Relaxed structures from a DFT study of CH3NCHCH adsorbed on Co/Si-terminated CoSi(100)

They can include metastable forms and reference structures, such as a clean host or a free molecule. Learned potentials proposed many of the starting structures, and made any amorphous part.

A slab (C3Co48H5NSi48), relaxed in rev-vdW-DF2 with the first 48 atoms held:
105
Lattice="12.4992 0 0 -3.1248 9.3744 0 0 0 25" pbc="T T F"
Co 0 2.219 6
Co 6.25 2.219 6
Co 3.125 5.344 6
Co 9.374 5.344 6
Co 0 8.469 6
Co 6.25 8.469 6
Si 0.983 0 6.055
Si 7.232 0 6.055
Si 4.107 3.125 6.055
Si 10.357 3.125 6.055
Si 0.983 6.25 6.055
Si 7.232 6.25 6.055
Si 4.687 0.58 6.874
Si 10.937 0.58 6.874
Co 2.468 1.562 6.929
Co 8.718 1.562 6.929
Si 1.562 3.704 6.874
Si 7.812 3.704 6.874
Co -0.657 4.687 6.929
Co 5.593 4.687 6.929
Si -1.562 6.829 6.874
Si 4.687 6.829 6.874
Co 2.468 7.812 6.929
Co 8.718 7.812 6.929
Co 4.687 2.468 8.21
Co 10.937 2.468 8.21
Co 1.562 5.593 8.21
Co 7.812 5.593 8.21
Co -1.562 8.718 8.21
Co 4.687 8.718 8.21
Si 0.58 1.562 8.264
Si 6.829 1.562 8.264
Si 3.704 4.687 8.264
Si 9.954 4.687 8.264
Si 0.58 7.812 8.264
Si 6.829 7.812 8.264
Co 5.344 0 9.139
Co 11.594 0 9.139
Si 3.125 0.983 9.084
Si 9.374 0.983 9.084
Co 2.219 3.125 9.139
Co 8.469 3.125 9.139
Si 0 4.107 9.084
Si 6.25 4.107 9.084
Co -0.906 6.25 9.139
Co 5.344 6.25 9.139
Si 3.125 7.232 9.084
Si 9.374 7.232 9.084
Co 0.019 2.223 10.425
Co 6.272 2.216 10.421
Co 3.116 5.333 10.439
Co 9.387 5.335 10.426
Co 0.012 8.479 10.428
Co 6.258 8.461 10.423
Si 0.987 0.009 10.485
Si 4.113 3.122 10.483
Si 10.358 3.118 10.49
Si 0.973 6.242 10.51
Si 7.233 6.245 10.489
Si 4.11 9.373 10.492
Si 4.708 0.572 11.296
Si 10.943 0.557 11.3
Co 8.74 1.538 11.31
Co 2.482 1.565 11.343
Si 1.592 3.704 11.321
Si 7.822 3.695 11.305
Co -0.642 4.658 11.348
Co 5.613 4.659 11.3
Si -1.565 6.827 11.302
Si 4.688 6.816 11.299
Co 2.483 7.777 11.309
Co 8.731 7.783 11.304
Co 4.755 2.479 12.588
Co 10.969 2.451 12.61
Co 7.858 5.62 12.612
Co 4.729 8.733 12.609
Co -1.527 8.761 12.602
Co 1.564 5.605 12.699
Si 6.874 1.546 12.844
Si 3.741 4.653 12.798
Si 9.973 4.687 12.818
Si 6.847 7.788 12.835
Si 0.601 7.863 12.784
Si 0.628 1.495 12.857
Co 8.466 3.079 13.415
Si 0.044 3.873 13.396
Co 5.322 6.189 13.408
Co -0.903 6.276 13.402
Co 2.227 9.321 13.405
Co 8.451 9.305 13.415
Si 3.249 0.935 13.491
Si 9.452 0.933 13.477
Co 2.286 3.019 13.502
Si 6.345 4.069 13.472
Si 3.22 7.191 13.478
Si 9.475 7.202 13.462
C 0.524 5.203 14.599
H -0.163 5.979 15.078
N 2.277 3.725 15.299
C 1.502 4.752 15.553
H 4.242 3.363 15.956
C 3.207 3.267 16.321
H 3.027 2.201 16.53
H 1.573 5.239 16.537
H 3.097 3.846 17.252

A slab (C3Co48H5NSi48), relaxed in rev-vdW-DF2 with the first 48 atoms held:
105
Lattice="12.4992 0 0 -3.1248 9.3744 0 0 0 25" pbc="T T F"
Co 0 2.219 6
Co 6.25 2.219 6
Co 3.125 5.344 6
Co 9.374 5.344 6
Co 0 8.469 6
Co 6.25 8.469 6
Si 0.983 0 6.055
Si 7.232 0 6.055
Si 4.107 3.125 6.055
Si 10.357 3.125 6.055
Si 0.983 6.25 6.055
Si 7.232 6.25 6.055
Si 4.687 0.58 6.874
Si 10.937 0.58 6.874
Co 2.468 1.562 6.929
Co 8.718 1.562 6.929
Si 1.562 3.704 6.874
Si 7.812 3.704 6.874
Co -0.657 4.687 6.929
Co 5.593 4.687 6.929
Si -1.562 6.829 6.874
Si 4.687 6.829 6.874
Co 2.468 7.812 6.929
Co 8.718 7.812 6.929
Co 4.687 2.468 8.21
Co 10.937 2.468 8.21
Co 1.562 5.593 8.21
Co 7.812 5.593 8.21
Co -1.562 8.718 8.21
Co 4.687 8.718 8.21
Si 0.58 1.562 8.264
Si 6.829 1.562 8.264
Si 3.704 4.687 8.264
Si 9.954 4.687 8.264
Si 0.58 7.812 8.264
Si 6.829 7.812 8.264
Co 5.344 0 9.139
Co 11.594 0 9.139
Si 3.125 0.983 9.084
Si 9.374 0.983 9.084
Co 2.219 3.125 9.139
Co 8.469 3.125 9.139
Si 0 4.107 9.084
Si 6.25 4.107 9.084
Co -0.906 6.25 9.139
Co 5.344 6.25 9.139
Si 3.125 7.232 9.084
Si 9.374 7.232 9.084
Co 0.009 2.22 10.411
Co 6.259 2.211 10.428
Co 3.139 5.337 10.424
Co 9.378 5.357 10.429
Co 0.035 8.472 10.415
Co 6.266 8.468 10.427
Si 4.104 3.113 10.508
Si 10.351 3.135 10.479
Si 0.989 6.246 10.489
Si 7.229 6.257 10.513
Si -2.129 9.373 10.464
Si 4.111 9.367 10.503
Si 4.705 0.565 11.308
Si 10.946 0.57 11.318
Co 2.493 1.544 11.339
Co 8.732 1.531 11.316
Si 1.566 3.701 11.306
Si 7.812 3.693 11.306
Co 5.603 4.648 11.323
Co -0.648 4.675 11.296
Si -1.552 6.813 11.294
Si 4.702 6.814 11.306
Co 2.496 7.776 11.314
Co 8.717 7.823 11.354
Co -1.499 8.71 12.539
Co 4.695 2.455 12.64
Co 10.963 2.508 12.579
Co 1.599 5.593 12.609
Co 7.853 5.606 12.631
Co 4.767 8.732 12.628
Si 0.581 1.575 12.663
Si 3.706 4.627 12.849
Si 9.981 4.673 12.846
Si 0.611 7.791 12.835
Si 6.843 1.54 12.852
Si 6.907 7.809 12.93
Co 8.462 3.062 13.41
Co -0.918 6.21 13.418
Co 5.337 6.186 13.398
Co 2.223 9.301 13.406
Si 9.499 0.957 13.465
Co 2.084 3.091 13.539
Si 6.335 4.045 13.472
Si 0.03 4.1 13.492
Si 3.23 7.177 13.462
Si 9.486 7.194 13.479
Co 8.619 9.35 13.544
Si 3.179 0.862 13.566
C 2.139 1.599 14.976
N -0.104 0.466 15.315
C 0.993 1.084 15.694
H 2.81 2.097 15.699
H 10.518 0.659 16.263
H 8.098 8.403 16.323
C 11.459 0.101 16.386
H 1.051 1.265 16.78
H 11.881 0.32 17.381

A slab (C3Co48H5NSi48), relaxed in rev-vdW-DF2 with the first 48 atoms held:
105
Lattice="12.4992 0 0 -3.1248 9.3744 0 0 0 25" pbc="T T F"
Co 0 2.219 6
Co 6.25 2.219 6
Co 3.125 5.344 6
Co 9.374 5.344 6
Co 0 8.469 6
Co 6.25 8.469 6
Si 0.983 0 6.055
Si 7.232 0 6.055
Si 4.107 3.125 6.055
Si 10.357 3.125 6.055
Si 0.983 6.25 6.055
Si 7.232 6.25 6.055
Si 4.687 0.58 6.874
Si 10.937 0.58 6.874
Co 2.468 1.562 6.929
Co 8.718 1.562 6.929
Si 1.562 3.704 6.874
Si 7.812 3.704 6.874
Co -0.657 4.687 6.929
Co 5.593 4.687 6.929
Si -1.562 6.829 6.874
Si 4.687 6.829 6.874
Co 2.468 7.812 6.929
Co 8.718 7.812 6.929
Co 4.687 2.468 8.21
Co 10.937 2.468 8.21
Co 1.562 5.593 8.21
Co 7.812 5.593 8.21
Co -1.562 8.718 8.21
Co 4.687 8.718 8.21
Si 0.58 1.562 8.264
Si 6.829 1.562 8.264
Si 3.704 4.687 8.264
Si 9.954 4.687 8.264
Si 0.58 7.812 8.264
Si 6.829 7.812 8.264
Co 5.344 0 9.139
Co 11.594 0 9.139
Si 3.125 0.983 9.084
Si 9.374 0.983 9.084
Co 2.219 3.125 9.139
Co 8.469 3.125 9.139
Si 0 4.107 9.084
Si 6.25 4.107 9.084
Co -0.906 6.25 9.139
Co 5.344 6.25 9.139
Si 3.125 7.232 9.084
Si 9.374 7.232 9.084
Co 0.012 2.215 10.423
Co 6.27 2.218 10.421
Co 3.14 5.344 10.431
Co 9.392 5.34 10.417
Co 0.011 8.46 10.425
Co 6.263 8.482 10.429
Si 7.239 0.002 10.499
Si 4.107 3.119 10.481
Si 10.36 3.123 10.484
Si 0.986 6.249 10.494
Si 7.231 6.259 10.47
Si -2.142 9.372 10.492
Si 4.697 0.551 11.299
Si 10.942 0.575 11.31
Co 2.481 1.531 11.307
Si 1.569 3.693 11.3
Si 7.83 3.699 11.306
Co -0.636 4.659 11.301
Co 5.596 4.667 11.337
Si -1.556 6.818 11.301
Si 4.71 6.816 11.329
Co 2.494 7.78 11.324
Co 8.727 7.795 11.3
Co 8.72 1.578 11.36
Co 7.828 5.614 12.547
Co 4.714 2.449 12.577
Co 10.984 2.491 12.602
Co 1.607 5.617 12.613
Co -1.524 8.731 12.613
Co 4.735 8.733 12.621
Si 0.61 1.545 12.838
Si 3.718 4.691 12.803
Si 9.965 4.665 12.787
Si 0.6 7.783 12.846
Si 6.857 7.803 12.844
Si 6.866 1.525 12.855
Co 2.215 3.073 13.399
Si 6.269 3.937 13.432
Co -0.932 6.186 13.409
Co 2.209 9.309 13.416
Co 8.459 9.323 13.414
Si 3.209 0.936 13.47
Si 9.472 0.964 13.503
Co 8.462 3.101 13.55
Si 0.095 4.067 13.466
Co 5.377 6.222 13.534
Si 3.236 7.199 13.505
Si 9.451 7.175 13.452
C 6.087 4.732 15.073
N 8.325 3.827 15.339
H 5.188 4.878 15.681
H 10.326 4.343 15.785
C 7.295 4.53 15.797
H 9.855 2.69 16.235
C 9.504 3.731 16.197
H 7.376 4.898 16.832
H 9.283 4.084 17.217

A slab (C3Co48H5NSi48), relaxed in rev-vdW-DF2 with the first 48 atoms held:
105
Lattice="12.4992 0 0 -3.1248 9.3744 0 0 0 25" pbc="T T F"
Co 0 2.219 6
Co 6.25 2.219 6
Co 3.125 5.344 6
Co 9.374 5.344 6
Co 0 8.469 6
Co 6.25 8.469 6
Si 0.983 0 6.055
Si 7.232 0 6.055
Si 4.107 3.125 6.055
Si 10.357 3.125 6.055
Si 0.983 6.25 6.055
Si 7.232 6.25 6.055
Si 4.687 0.58 6.874
Si 10.937 0.58 6.874
Co 2.468 1.562 6.929
Co 8.718 1.562 6.929
Si 1.562 3.704 6.874
Si 7.812 3.704 6.874
Co -0.657 4.687 6.929
Co 5.593 4.687 6.929
Si -1.562 6.829 6.874
Si 4.687 6.829 6.874
Co 2.468 7.812 6.929
Co 8.718 7.812 6.929
Co 4.687 2.468 8.21
Co 10.937 2.468 8.21
Co 1.562 5.593 8.21
Co 7.812 5.593 8.21
Co -1.562 8.718 8.21
Co 4.687 8.718 8.21
Si 0.58 1.562 8.264
Si 6.829 1.562 8.264
Si 3.704 4.687 8.264
Si 9.954 4.687 8.264
Si 0.58 7.812 8.264
Si 6.829 7.812 8.264
Co 5.344 0 9.139
Co 11.594 0 9.139
Si 3.125 0.983 9.084
Si 9.374 0.983 9.084
Co 2.219 3.125 9.139
Co 8.469 3.125 9.139
Si 0 4.107 9.084
Si 6.25 4.107 9.084
Co -0.906 6.25 9.139
Co 5.344 6.25 9.139
Si 3.125 7.232 9.084
Si 9.374 7.232 9.084
Co 0.01 2.212 10.424
Co 6.266 2.219 10.422
Co 3.139 5.343 10.429
Co 9.391 5.341 10.421
Co 0.012 8.466 10.425
Co 6.26 8.472 10.433
Si 0.981 0 10.492
Si 4.109 3.12 10.481
Si 10.359 3.121 10.488
Si 0.985 6.253 10.49
Si 7.232 6.255 10.485
Si 4.112 9.373 10.499
Si 4.696 0.558 11.304
Si 10.936 0.57 11.312
Co 2.482 1.536 11.31
Co 8.721 1.566 11.344
Si 1.56 3.694 11.3
Si 7.837 3.697 11.289
Co -0.635 4.66 11.298
Co 5.607 4.662 11.342
Si -1.555 6.822 11.3
Si 4.707 6.818 11.328
Co 2.491 7.786 11.319
Co 8.731 7.792 11.308
Co 4.714 2.464 12.589
Co 10.974 2.487 12.607
Co 1.599 5.62 12.608
Co 7.83 5.595 12.572
Co -1.522 8.738 12.609
Co 4.732 8.736 12.626
Si 0.603 1.548 12.841
Si 3.702 4.689 12.764
Si 9.989 4.668 12.799
Si 0.603 7.793 12.844
Si 6.868 1.525 12.854
Si 6.851 7.785 12.851
Co 2.207 3.079 13.402
Si 6.279 3.929 13.445
Co -0.926 6.197 13.407
Co 2.207 9.319 13.422
Co 8.453 9.318 13.415
Si 3.205 0.943 13.472
Si 9.463 0.968 13.502
Co 8.445 3.127 13.514
Si 0.084 4.075 13.477
Co 5.335 6.203 13.514
Si 3.221 7.201 13.498
Si 9.463 7.182 13.462
N 5.94 4.691 15.049
C 8.294 4.128 15.138
H 3.899 4.276 15.452
H 9.246 4.275 15.672
C 7.212 4.758 15.678
C 4.852 4.368 15.991
H 5.061 3.417 16.509
H 7.241 5.298 16.633
H 4.76 5.175 16.734

A slab (C3Co48H5NSi48), relaxed in rev-vdW-DF2 with the first 48 atoms held:
105
Lattice="12.4992 0 0 -3.1248 9.3744 0 0 0 25" pbc="T T F"
Co 0 2.219 6
Co 6.25 2.219 6
Co 3.125 5.344 6
Co 9.374 5.344 6
Co 0 8.469 6
Co 6.25 8.469 6
Si 0.983 0 6.055
Si 7.232 0 6.055
Si 4.107 3.125 6.055
Si 10.357 3.125 6.055
Si 0.983 6.25 6.055
Si 7.232 6.25 6.055
Si 4.687 0.58 6.874
Si 10.937 0.58 6.874
Co 2.468 1.562 6.929
Co 8.718 1.562 6.929
Si 1.562 3.704 6.874
Si 7.812 3.704 6.874
Co -0.657 4.687 6.929
Co 5.593 4.687 6.929
Si -1.562 6.829 6.874
Si 4.687 6.829 6.874
Co 2.468 7.812 6.929
Co 8.718 7.812 6.929
Co 4.687 2.468 8.21
Co 10.937 2.468 8.21
Co 1.562 5.593 8.21
Co 7.812 5.593 8.21
Co -1.562 8.718 8.21
Co 4.687 8.718 8.21
Si 0.58 1.562 8.264
Si 6.829 1.562 8.264
Si 3.704 4.687 8.264
Si 9.954 4.687 8.264
Si 0.58 7.812 8.264
Si 6.829 7.812 8.264
Co 5.344 0 9.139
Co 11.594 0 9.139
Si 3.125 0.983 9.084
Si 9.374 0.983 9.084
Co 2.219 3.125 9.139
Co 8.469 3.125 9.139
Si 0 4.107 9.084
Si 6.25 4.107 9.084
Co -0.906 6.25 9.139
Co 5.344 6.25 9.139
Si 3.125 7.232 9.084
Si 9.374 7.232 9.084
Co 0.008 2.216 10.416
Co 6.261 2.219 10.432
Co 3.144 5.349 10.423
Co 9.384 5.334 10.42
Co 0.016 8.461 10.428
Co 6.235 8.461 10.444
Si 0.986 0.003 10.482
Si 4.113 3.127 10.49
Si 10.353 3.127 10.487
Si 0.984 6.249 10.478
Si 7.232 6.243 10.485
Si 4.099 9.362 10.545
Si 4.688 0.567 11.309
Si 10.942 0.579 11.291
Co 2.484 1.537 11.303
Co 8.73 1.522 11.337
Si 1.566 3.677 11.297
Si 7.815 3.695 11.306
Co -0.645 4.664 11.304
Co 5.596 4.689 11.336
Si -1.563 6.816 11.298
Si 4.705 6.859 11.3
Co 8.746 7.787 11.28
Co 2.51 7.788 11.358
Co 4.727 2.475 12.613
Co 10.992 2.506 12.594
Co 1.559 5.569 12.581
Co 7.85 5.613 12.604
Co -1.529 8.746 12.595
Si 0.612 1.552 12.836
Si 6.841 1.594 12.813
Si 9.981 4.685 12.836
Si 0.57 7.821 12.765
Si 6.914 7.792 12.758
Si 3.761 4.606 12.854
Co 4.734 8.761 12.863
Co 2.2 3.07 13.421
Co 8.459 3.086 13.416
Co -0.92 6.206 13.402
Co 5.32 6.252 13.442
Si 3.113 6.919 13.405
Co 8.466 9.33 13.388
Co 5.283 0.013 13.493
Si 3.191 0.963 13.499
Si 9.532 0.997 13.492
Si 0.07 4.063 13.476
Si 6.333 4.103 13.506
Si 9.458 7.208 13.48
C 5.251 7.696 14.691
N 2.812 8.032 14.814
C 4.146 8.526 14.999
H 6.183 8.021 15.188
H 4.235 9.372 15.695
H 1.066 7.347 15.761
C 2.065 7.711 16.041
H 2.592 6.931 16.616
H 1.958 8.617 16.656
